Relaxed structures: R-3m RbLaO2(10-11) on Pnnm CaBr2(100)

6 cells of RbLaO2(10-11) on 5 of CaBr2(100), with [01-1-1] along [010]; the film is strained by +2.6% and −0.9% in the plane and −0.4% along its normal. The learned potential PET-MAD placed the film on the substrate, for up to three pairs of terminations. DFT then relaxed up to 6 Å on each side of the interface, with the rest of the substrate held and the rest of the film rigid, and the same atoms of each slab alone.

The interface (60 Br, 30 Ca, 36 La, 72 O and 36 Rb atoms), relaxed in r2SCAN+rVV10:
234
Lattice="0 6.8963 0 -21.6654 0 0 0 0 53.76" pbc="T T F"
Br -17.333 2.898 7.19
Br -13 2.898 7.19
Br -8.667 2.898 7.19
Br -4.333 2.898 7.19
Br 0 2.898 7.19
Ca -19.498 3.378 8.903
Ca -15.165 3.378 8.903
Ca -10.832 3.378 8.903
Ca -6.499 3.378 8.903
Ca -2.166 3.378 8.903
Br -19.5 0.948 10.464
Br -15.167 0.948 10.464
Br -10.834 0.948 10.464
Br -6.501 0.948 10.464
Br -2.168 0.948 10.464
Br -17.332 4.471 10.546
Br -12.999 4.471 10.546
Br -8.666 4.471 10.546
Br -4.333 4.471 10.546
Br 0 4.471 10.546
Ca -17.334 6.867 12.135
Ca -13.001 6.867 12.135
Ca -8.668 6.867 12.135
Ca -4.335 6.867 12.135
Ca -0.002 6.867 12.135
Br -19.499 5.697 13.628
Br -15.166 5.697 13.628
Br -10.833 5.697 13.628
Br -6.5 5.697 13.628
Br -2.167 5.697 13.628
Br -17.332 2.249 13.956
Br -12.999 2.249 13.956
Br -8.666 2.249 13.956
Br -4.333 2.249 13.956
Br 0 2.249 13.956
Ca -19.499 3.448 15.441
Ca -15.166 3.448 15.441
Ca -10.833 3.448 15.441
Ca -6.5 3.448 15.441
Ca -2.167 3.448 15.441
Br -17.332 4.648 16.926
Br -12.999 4.648 16.926
Br -8.666 4.648 16.926
Br -4.333 4.648 16.926
Br 0 4.648 16.926
Br -19.499 1.199 17.253
Br -15.166 1.199 17.253
Br -10.833 1.199 17.253
Br -6.5 1.199 17.253
Br -2.167 1.199 17.253
Ca -17.332 0 18.739
Ca -12.999 0 18.739
Ca -8.666 0 18.739
Ca -4.333 0 18.739
Ca 0 0 18.739
Br -19.499 5.697 20.224
Br -15.166 5.697 20.224
Br -10.833 5.697 20.224
Br -6.5 5.697 20.224
Br -2.167 5.697 20.224
Br -17.332 2.249 20.551
Br -12.999 2.249 20.551
Br -8.666 2.249 20.551
Br -4.333 2.249 20.551
Br 0 2.249 20.551
Ca -6.512 3.424 21.939
Ca -2.112 3.384 21.996
Ca -10.899 3.499 21.999
Ca -15.188 3.447 22.131
Ca -19.488 3.415 22.263
Br -6.403 0.755 23.131
Br -17.289 4.955 23.249
Br -2.083 0.93 23.511
Br -12.951 4.837 23.466
Br -0.172 4.58 23.64
Br -8.614 4.439 23.703
Br -11.159 1.338 23.826
Br -4.388 4.29 23.784
Br -15.318 1.474 24.287
Br -19.698 1.258 24.471
Ca -8.752 0.263 24.761
Ca -4.341 1.67 24.914
Ca -13.32 0.08 25.844
Ca -17.352 6.811 25.849
Ca -0.027 6.484 26.047
Br -19.291 4.719 26.138
Br -6.862 1.592 26.44
Rb -12.118 3.339 26.511
Br -15.17 4.904 26.597
Br -10.487 6.177 26.741
Rb -5.371 5.567 26.901
Br -2.737 1.314 27.126
O -13.601 1.029 27.693
Rb -19.881 2.092 27.795
O -17.583 0.391 27.939
O -21.289 6.436 28.113
O -3.22 4.969 28.464
O -10.464 2.76 28.555
O -6.63 4.039 28.663
La -15.373 6.839 29.135
La -1.141 4.625 29.235
La -19.053 5.733 29.17
La -11.651 0.981 29.255
La -8.218 2.427 29.253
La -4.578 3.24 29.308
O -20.405 3.912 29.967
O -16.881 5.123 30.048
O -13.361 6.131 30.138
O -9.578 0.439 30.185
O -6.072 1.528 30.179
O -2.281 2.789 30.214
Rb -14.398 3.521 30.356
Rb -3.697 6.89 30.524
Rb -0.122 1.18 30.645
Rb -10.841 4.64 30.572
Rb -7.232 5.847 30.634
Rb -17.96 2.44 30.7
O -15.698 0.842 31.283
O -19.308 6.587 31.315
O -12.119 1.895 31.395
O -1.216 5.434 31.387
O -8.484 3.107 31.484
O -4.805 4.164 31.476
La -13.49 0.11 32.339
La -20.71 4.691 32.322
La -17.086 5.885 32.318
La -9.866 1.253 32.373
La -6.284 2.387 32.374
La -2.668 3.537 32.389
O -4.047 1.693 33.239
O -0.389 2.889 33.207
O -18.514 4.043 33.151
O -14.967 5.168 33.19
O -11.334 6.309 33.217
O -7.695 0.557 33.253
Rb -1.683 0.18 33.925
Rb -19.738 1.329 33.925
Rb -16.127 2.479 33.925
Rb -12.516 3.628 33.925
Rb -8.905 4.777 33.925
Rb -5.294 5.927 33.925
O -13.743 0.921 34.649
O -10.132 2.07 34.649
O -6.521 3.219 34.649
O -2.91 4.369 34.649
O -20.965 5.518 34.649
O -17.354 6.667 34.649
La -11.543 0.214 35.507
La -7.932 1.364 35.507
La -4.321 2.513 35.507
La -0.71 3.662 35.507
La -18.764 4.812 35.507
La -15.153 5.961 35.507
O -5.73 0.658 36.366
O -2.119 1.808 36.366
O -20.174 2.957 36.366
O -16.563 4.106 36.366
O -12.952 5.256 36.366
O -9.341 6.405 36.366
Rb -21.398 0.249 37.091
Rb -17.788 1.398 37.091
Rb -14.177 2.547 37.091
Rb -10.566 3.697 37.091
Rb -6.955 4.846 37.091
Rb -3.344 5.995 37.091
O -11.793 0.989 37.815
O -8.182 2.139 37.815
O -4.571 3.288 37.815
O -0.961 4.437 37.815
O -19.015 5.587 37.815
O -15.404 6.736 37.815
La -9.592 0.283 38.673
La -5.982 1.433 38.673
La -2.371 2.582 38.673
La -20.425 3.731 38.673
La -16.814 4.881 38.673
La -13.203 6.03 38.673
O -3.78 0.727 39.532
O -0.17 1.876 39.532
O -18.224 3.026 39.532
O -14.613 4.175 39.532
O -11.002 5.324 39.532
O -7.391 6.474 39.532
Rb -19.449 0.317 40.257
Rb -15.838 1.467 40.257
Rb -12.227 2.616 40.257
Rb -8.616 3.765 40.257
Rb -5.005 4.915 40.257
Rb -1.394 6.064 40.257
O -9.843 1.058 40.981
O -6.232 2.207 40.981
O -2.621 3.357 40.981
O -20.676 4.506 40.981
O -17.065 5.655 40.981
O -13.454 6.805 40.981
La -7.646 0.361 41.834
La -0.424 2.659 41.834
La -14.868 4.958 41.834
La -4.029 1.541 41.855
La -18.473 3.84 41.855
La -11.251 6.139 41.855
O -1.825 0.763 42.714
O -19.869 1.999 42.688
O -16.269 3.062 42.714
O -12.647 4.297 42.688
O -9.047 5.361 42.714
O -5.425 6.596 42.688
Rb -17.429 0.324 43.484
Rb -13.889 1.458 43.464
Rb -10.207 2.623 43.484
Rb -6.667 3.757 43.464
Rb -2.986 4.922 43.484
Rb -21.111 6.056 43.464
O -11.448 0.054 44.141
O -7.91 1.079 44.065
O -4.226 2.352 44.141
O -0.688 3.378 44.065
O -18.67 4.651 44.141
O -15.132 5.677 44.065
La -5.693 0.416 44.904
La -1.994 1.366 44.949
La -20.137 2.715 44.904
La -16.437 3.665 44.949
La -12.915 5.014 44.904
La -9.216 5.964 44.949
O -21.435 0.921 45.598
O -18.012 2.071 45.636
O -14.213 3.22 45.598
O -10.791 4.37 45.636
O -6.992 5.519 45.598
O -3.569 6.668 45.636
Rb -11.897 2.012 46.607
Rb -4.676 4.311 46.607
Rb -19.119 6.61 46.607

The strained slab of R-3m RbLaO2(10-11) alone (36 La, 72 O and 36 Rb atoms), relaxed in r2SCAN+rVV10:
144
Lattice="0 6.8963 0 -21.6654 0 0 0 0 33.6" pbc="T T F"
Rb -20.076 1.959 7.309
Rb -12.854 4.255 7.307
Rb -5.631 6.559 7.313
O -17.797 0.758 8.283
O -13.972 1.928 8.256
O -10.575 3.055 8.283
O -6.751 4.226 8.257
O -3.353 5.354 8.285
O -21.195 6.525 8.256
La -15.56 0.322 8.958
La -11.862 1.255 9.002
La -8.338 2.621 8.958
La -4.64 3.553 9.001
La -1.117 4.92 8.958
La -19.084 5.854 9.002
O -6.122 1.646 9.728
O -20.565 3.946 9.728
O -13.344 6.245 9.728
O -9.64 0.631 9.833
O -2.418 2.93 9.833
O -16.861 5.23 9.833
Rb -3.66 0.219 10.441
Rb -0.112 1.367 10.426
Rb -18.093 2.527 10.434
Rb -14.555 3.666 10.427
Rb -10.879 4.82 10.437
Rb -7.337 5.962 10.427
O -15.729 0.936 11.18
O -12.131 2.001 11.198
O -8.508 3.234 11.18
O -4.909 4.298 11.197
O -1.286 5.533 11.18
O -19.353 6.598 11.198
La -13.534 0.161 12.061
La -9.915 1.34 12.075
La -6.312 2.459 12.061
La -2.693 3.638 12.075
La -20.756 4.758 12.061
La -17.137 5.939 12.075
O -7.719 0.645 12.933
O -4.12 1.786 12.919
O -0.497 2.944 12.933
O -18.562 4.086 12.919
O -14.941 5.243 12.933
O -11.341 6.384 12.919
Rb -1.72 0.241 13.645
Rb -19.774 1.391 13.645
Rb -16.163 2.54 13.645
Rb -12.552 3.69 13.645
Rb -8.941 4.839 13.645
Rb -5.33 5.988 13.645
O -13.78 0.982 14.369
O -10.169 2.131 14.369
O -6.558 3.281 14.369
O -2.947 4.43 14.369
O -21.002 5.58 14.369
O -17.391 6.729 14.369
La -11.579 0.276 15.228
La -7.968 1.425 15.228
La -4.357 2.575 15.228
La -0.746 3.724 15.228
La -18.801 4.873 15.228
La -15.19 6.023 15.228
O -5.767 0.72 16.086
O -2.156 1.869 16.086
O -20.21 3.018 16.086
O -16.599 4.168 16.086
O -12.989 5.317 16.086
O -9.378 6.467 16.086
Rb -21.435 0.31 16.811
Rb -17.824 1.459 16.811
Rb -14.213 2.609 16.811
Rb -10.602 3.758 16.811
Rb -6.991 4.908 16.811
Rb -3.381 6.057 16.811
O -11.83 1.051 17.535
O -8.219 2.2 17.535
O -4.608 3.35 17.535
O -0.997 4.499 17.535
O -19.052 5.648 17.535
O -15.441 6.798 17.535
La -9.629 0.345 18.394
La -6.018 1.494 18.394
La -2.407 2.643 18.394
La -20.462 3.793 18.394
La -16.851 4.942 18.394
La -13.24 6.091 18.394
O -3.817 0.788 19.252
O -0.206 1.938 19.252
O -18.261 3.087 19.252
O -14.65 4.236 19.252
O -11.039 5.386 19.252
O -7.428 6.535 19.252
Rb -19.485 0.379 19.977
Rb -15.874 1.528 19.977
Rb -12.263 2.678 19.977
Rb -8.652 3.827 19.977
Rb -5.042 4.976 19.977
Rb -1.431 6.126 19.977
O -9.88 1.119 20.701
O -6.269 2.269 20.701
O -2.658 3.418 20.701
O -20.712 4.568 20.701
O -17.102 5.717 20.701
O -13.491 6.866 20.701
La -7.682 0.422 21.555
La -4.066 1.603 21.575
La -0.46 2.721 21.555
La -18.509 3.901 21.575
La -14.904 5.02 21.555
La -11.288 6.2 21.575
O -1.862 0.825 22.435
O -19.905 2.06 22.409
O -16.305 3.123 22.435
O -12.684 4.359 22.409
O -9.083 5.422 22.435
O -5.462 6.658 22.409
Rb -17.466 0.386 23.204
Rb -13.925 1.52 23.184
Rb -10.244 2.684 23.204
Rb -6.704 3.819 23.184
Rb -3.022 4.983 23.204
Rb -21.147 6.117 23.184
O -7.947 1.141 23.785
O -0.725 3.439 23.785
O -15.168 5.738 23.785
O -11.484 0.115 23.861
O -4.263 2.414 23.861
O -18.706 4.713 23.861
La -5.73 0.478 24.625
La -20.173 2.777 24.625
La -12.952 5.075 24.625
La -2.03 1.428 24.67
La -16.474 3.727 24.67
La -9.252 6.026 24.67
O -21.472 0.983 25.318
O -14.25 3.282 25.318
O -7.028 5.58 25.318
O -18.049 2.132 25.356
O -10.827 4.431 25.356
O -3.605 6.73 25.356
Rb -11.934 2.074 26.327
Rb -4.712 4.373 26.327
Rb -19.156 6.671 26.327
